Relaxed surfaces of Ca4Zr3O10 (Pbca)

Miller indices refer to the conventional cell with roughly a = 5.6 Å, b = 5.7 Å, c = 28.1 Å. A slab's termination, or an adsorbate's site, needn't be the most stable one. Unless it was free, the lattice is the bulk crystal's, which may come from another functional.

A (001) slab (16 Ca, 40 O and 12 Zr atoms), relaxed in r2SCAN:
68
Lattice="5.6146 0 0 0 5.7911 0 0 0 40.9094" pbc="T T F"
O 2.247 0.309 7.544
O 0.56 3.204 7.544
Ca 2.665 2.534 7.727
Ca 0.142 5.43 7.727
O 4.545 1.134 9.035
O 3.877 4.029 9.035
Zr 5.598 2.874 9.462
Zr 2.824 5.77 9.462
O 1.754 1.819 9.892
O 1.054 4.715 9.892
Ca 0.059 0.295 11.52
O 5.015 2.652 11.502
Ca 2.748 3.19 11.52
O 3.407 5.547 11.502
O 1.694 1.731 13.041
O 1.113 4.626 13.041
Zr 0 2.893 13.495
Zr 2.807 5.789 13.495
O 4.504 1.155 13.948
O 3.918 4.051 13.948
O 2.204 0.239 15.493
Ca 2.872 2.597 15.482
O 0.604 3.135 15.493
Ca 5.55 5.493 15.482
O 4.522 1.127 17.065
O 3.9 4.023 17.065
Zr 2.805 0.01 17.512
Zr 0.002 2.906 17.512
O 1.697 1.725 17.947
O 1.11 4.62 17.947
Ca 5.579 0.331 19.325
Ca 2.843 3.227 19.325
O 5.048 2.635 19.485
O 3.374 5.53 19.485
O 2.241 2.635 21.424
O 0.566 5.53 21.424
Ca 2.771 0.331 21.584
Ca 0.036 3.227 21.584
O 4.505 1.725 22.962
O 3.917 4.62 22.962
Zr 5.613 0.01 23.397
Zr 2.809 2.906 23.397
O 1.714 1.127 23.845
O 1.093 4.023 23.845
O 5.011 0.239 25.417
Ca 0.065 2.597 25.427
O 3.411 3.135 25.417
Ca 2.742 5.493 25.427
O 1.696 1.155 26.962
O 1.111 4.051 26.962
Zr 2.807 2.893 27.414
Zr 0 5.789 27.414
O 4.502 1.731 27.869
O 3.92 4.626 27.869
Ca 2.867 0.295 29.389
O 2.207 2.652 29.407
Ca 5.555 3.19 29.389
O 0.6 5.547 29.407
O 4.561 1.819 31.018
O 3.861 4.715 31.018
Zr 2.79 2.874 31.447
Zr 0.017 5.77 31.447
O 1.738 1.134 31.875
O 1.069 4.029 31.875
Ca 5.472 2.534 33.182
Ca 2.95 5.43 33.182
O 5.055 0.309 33.365
O 3.367 3.204 33.365

A (100) slab (32 Ca, 80 O and 24 Zr atoms), relaxed in r2SCAN:
136
Lattice="5.7911 0 0 0 27.8279 0 0 0 25.6669" pbc="T T F"
O 0.931 0 7.816
O 0.901 3.972 7.756
O 1.927 10.214 7.792
O 1.964 13.914 7.816
O 1.995 17.886 7.756
O 0.969 24.128 7.792
O 3.242 1.972 7.957
O 5.444 15.886 7.957
O 0.279 7.964 8.162
O 2.616 21.878 8.162
Ca 5.545 1.988 8.337
Ca 2.673 8.12 8.314
Ca 3.141 15.902 8.337
Ca 0.222 22.034 8.314
Ca 3.067 12.023 8.544
Ca 5.62 25.937 8.544
Zr 2.685 0.079 8.643
Zr 2.641 3.861 8.615
Ca 5.538 5.781 8.597
O 5.397 11.998 8.567
Zr 0.211 13.993 8.643
Zr 0.254 17.775 8.615
Ca 3.148 19.695 8.597
O 3.289 25.912 8.567
O 3.165 5.859 8.724
Zr 0.198 9.907 8.67
O 5.521 19.773 8.724
Zr 2.698 23.821 8.67
O 4.033 9.499 9.652
O 4.653 23.413 9.652
O 4.616 0.407 9.791
O 4.609 3.648 9.789
O 4.07 14.321 9.791
O 4.078 17.562 9.789
O 1.864 3.568 10.423
O 1.032 17.482 10.423
O 1.895 0.318 10.457
O 1.024 9.673 10.469
O 1.001 14.232 10.457
O 1.871 23.587 10.469
O 0.341 5.997 10.772
O 2.641 11.924 10.821
O 2.555 19.911 10.772
O 0.255 25.838 10.821
Ca 2.65 5.766 11.272
Ca 0.245 19.68 11.272
Zr 5.783 0.02 11.405
Ca 3.264 1.96 11.387
Zr 5.779 4.042 11.416
Zr 2.95 9.908 11.363
Zr 2.904 13.934 11.405
Ca 5.422 15.874 11.387
Zr 2.908 17.956 11.416
Zr 5.737 23.822 11.363
Ca 5.512 8.06 11.509
Ca 3.175 21.974 11.509
Ca 0.34 11.937 11.608
Ca 2.556 25.851 11.608
O 3.125 7.901 11.898
O 5.562 21.815 11.898
O 5.605 2.015 12.039
O 3.081 15.929 12.039
O 4.639 10.334 12.526
O 4.048 24.248 12.526
O 4.161 4.562 12.587
O 4.564 13.422 12.561
O 4.526 18.476 12.587
O 4.122 27.336 12.561
O 1.265 4.562 13.08
O 1.743 10.334 13.141
O 1.669 13.422 13.105
O 1.63 18.476 13.08
O 1.152 24.248 13.141
O 1.227 27.336 13.105
O 2.71 2.015 13.628
O 0.186 15.929 13.628
O 0.229 7.901 13.769
O 2.666 21.815 13.769
Ca 3.235 11.937 14.059
Ca 5.451 25.851 14.059
Ca 2.616 8.06 14.158
Ca 0.279 21.974 14.158
Zr 2.888 0.02 14.262
Ca 0.369 1.96 14.28
Zr 2.883 4.042 14.251
Zr 0.054 9.908 14.304
Zr 0.008 13.934 14.262
Ca 2.527 15.874 14.28
Zr 0.012 17.956 14.251
Zr 2.841 23.822 14.304
Ca 5.546 5.766 14.395
Ca 3.141 19.68 14.395
O 5.537 11.924 14.846
O 3.15 25.838 14.846
O 3.236 5.997 14.895
O 5.451 19.911 14.895
O 4.791 0.318 15.21
O 4.759 3.568 15.244
O 3.92 9.673 15.198
O 3.896 14.232 15.21
O 3.927 17.482 15.244
O 4.767 23.587 15.198
O 1.721 0.407 15.876
O 1.713 3.648 15.878
O 1.175 14.321 15.876
O 1.182 17.562 15.878
O 1.138 9.499 16.015
O 1.758 23.413 16.015
O 0.27 5.859 16.943
O 2.626 19.773 16.943
Zr 5.58 0.079 17.024
Zr 3.094 9.907 16.997
Zr 3.106 13.993 17.024
Zr 5.593 23.821 16.997
Zr 5.537 3.861 17.052
Ca 2.643 5.781 17.07
Ca 0.171 12.023 17.123
O 2.502 11.998 17.1
Zr 3.15 17.775 17.052
Ca 0.253 19.695 17.07
O 0.394 25.912 17.1
Ca 2.724 25.937 17.123
Ca 2.65 1.988 17.33
Ca 0.246 15.902 17.33
Ca 5.569 8.12 17.353
Ca 3.118 22.034 17.353
O 3.175 7.964 17.504
O 5.512 21.878 17.504
O 0.347 1.972 17.71
O 2.549 15.886 17.71
O 3.827 0 17.851
O 3.796 3.972 17.911
O 4.822 10.214 17.875
O 4.86 13.914 17.851
O 4.89 17.886 17.911
O 3.864 24.128 17.875

A (010) slab (32 Ca, 80 O and 24 Zr atoms), relaxed in r2SCAN:
136
Lattice="5.6146 0 0 0 27.8279 0 0 0 26.0469" pbc="T T F"
O 4.667 4.073 7.799
O 1.86 9.841 7.799
O 1.837 14.043 7.806
O 1.87 17.673 7.811
O 4.677 24.069 7.811
O 4.645 27.699 7.806
O 5.025 15.9 8.295
O 2.217 25.842 8.295
Ca 5.451 1.983 8.496
O 2.28 5.942 8.45
O 5.087 7.972 8.45
Ca 2.643 11.931 8.496
Ca 2.657 19.677 8.558
Ca 5.465 22.065 8.558
Zr 2.969 4.104 8.745
Zr 0.161 9.81 8.745
Zr 0.171 17.763 8.737
Zr 2.978 23.979 8.737
O 3.113 1.965 8.838
Ca 0.107 5.834 8.825
Ca 2.915 8.08 8.825
O 0.306 11.949 8.838
Zr 0.161 14.015 8.769
Ca 2.864 15.822 8.819
O 0.373 19.866 8.798
O 3.18 21.876 8.798
Ca 0.057 25.92 8.819
Zr 2.969 27.727 8.769
O 1.055 0.371 9.803
O 1.071 3.573 9.816
O 3.878 10.341 9.816
O 3.862 13.542 9.803
O 3.932 18.315 9.83
O 1.124 23.427 9.83
O 3.823 4.385 10.518
O 1.016 9.529 10.518
O 1.035 14.391 10.506
O 1.029 17.48 10.51
O 3.837 24.262 10.51
O 3.843 27.35 10.506
Ca 0.006 19.694 11.226
Ca 2.813 22.048 11.226
Ca 2.697 2.02 11.25
O 0.535 6 11.316
O 3.342 7.914 11.316
Ca 5.504 11.894 11.25
O 3.425 15.914 11.331
O 0.617 25.827 11.331
Zr 0.028 4.03 11.523
Zr 2.836 9.883 11.523
Zr 2.853 13.921 11.548
Zr 0.046 27.82 11.548
Zr 2.863 17.901 11.558
Zr 0.056 23.841 11.558
O 4.998 1.984 11.737
O 2.191 11.93 11.737
O 2.243 19.904 11.7
O 5.051 21.838 11.7
Ca 2.739 5.842 11.941
Ca 5.546 8.072 11.941
Ca 0.07 15.908 11.996
Ca 2.877 25.834 11.996
O 1.677 0.469 12.733
O 1.679 3.581 12.733
O 4.486 10.333 12.733
O 4.484 13.445 12.733
O 4.484 18.356 12.743
O 1.677 23.386 12.743
O 4.484 4.442 13.304
O 1.677 9.472 13.304
O 1.677 14.383 13.314
O 1.679 17.495 13.314
O 4.486 24.247 13.314
O 4.484 27.359 13.314
Ca 0.07 1.994 14.051
Ca 2.877 11.92 14.051
Ca 2.739 19.755 14.106
Ca 5.546 21.986 14.106
O 2.243 5.99 14.347
O 5.051 7.924 14.347
O 4.998 15.898 14.31
O 2.191 25.844 14.31
Zr 2.853 0.008 14.499
Zr 2.863 3.987 14.489
Zr 0.056 9.927 14.489
Zr 0.046 13.906 14.499
Zr 0.028 17.944 14.523
Zr 2.836 23.797 14.523
O 3.425 2.001 14.716
O 0.617 11.913 14.716
O 0.535 19.914 14.731
O 3.342 21.828 14.731
Ca 0.006 5.78 14.821
Ca 2.813 8.134 14.821
Ca 2.697 15.934 14.797
Ca 5.504 25.808 14.797
O 1.035 0.477 15.541
O 1.029 3.566 15.537
O 3.837 10.348 15.537
O 3.843 13.436 15.541
O 3.823 18.299 15.528
O 1.016 23.443 15.528
O 3.932 4.401 16.217
O 1.124 9.513 16.217
O 1.055 14.285 16.244
O 1.071 17.487 16.231
O 3.878 24.255 16.231
O 3.862 27.456 16.244
Ca 2.864 1.908 17.228
O 0.373 5.952 17.249
O 3.18 7.962 17.249
Ca 0.057 12.006 17.228
O 3.113 15.879 17.209
Ca 0.107 19.748 17.222
Ca 2.915 21.994 17.222
O 0.306 25.863 17.209
Zr 0.161 0.101 17.278
Zr 0.171 3.849 17.31
Zr 2.978 10.065 17.31
Zr 2.969 13.813 17.278
Zr 2.969 18.018 17.302
Zr 0.161 23.724 17.302
Ca 2.657 5.763 17.489
Ca 5.465 8.151 17.489
Ca 5.451 15.897 17.551
O 2.28 19.856 17.597
O 5.087 21.886 17.597
Ca 2.643 25.845 17.551
O 5.025 1.986 17.752
O 2.217 11.928 17.752
O 1.837 0.129 18.241
O 1.87 3.759 18.236
O 4.677 10.155 18.236
O 4.645 13.785 18.241
O 4.667 17.987 18.248
O 1.86 23.755 18.248
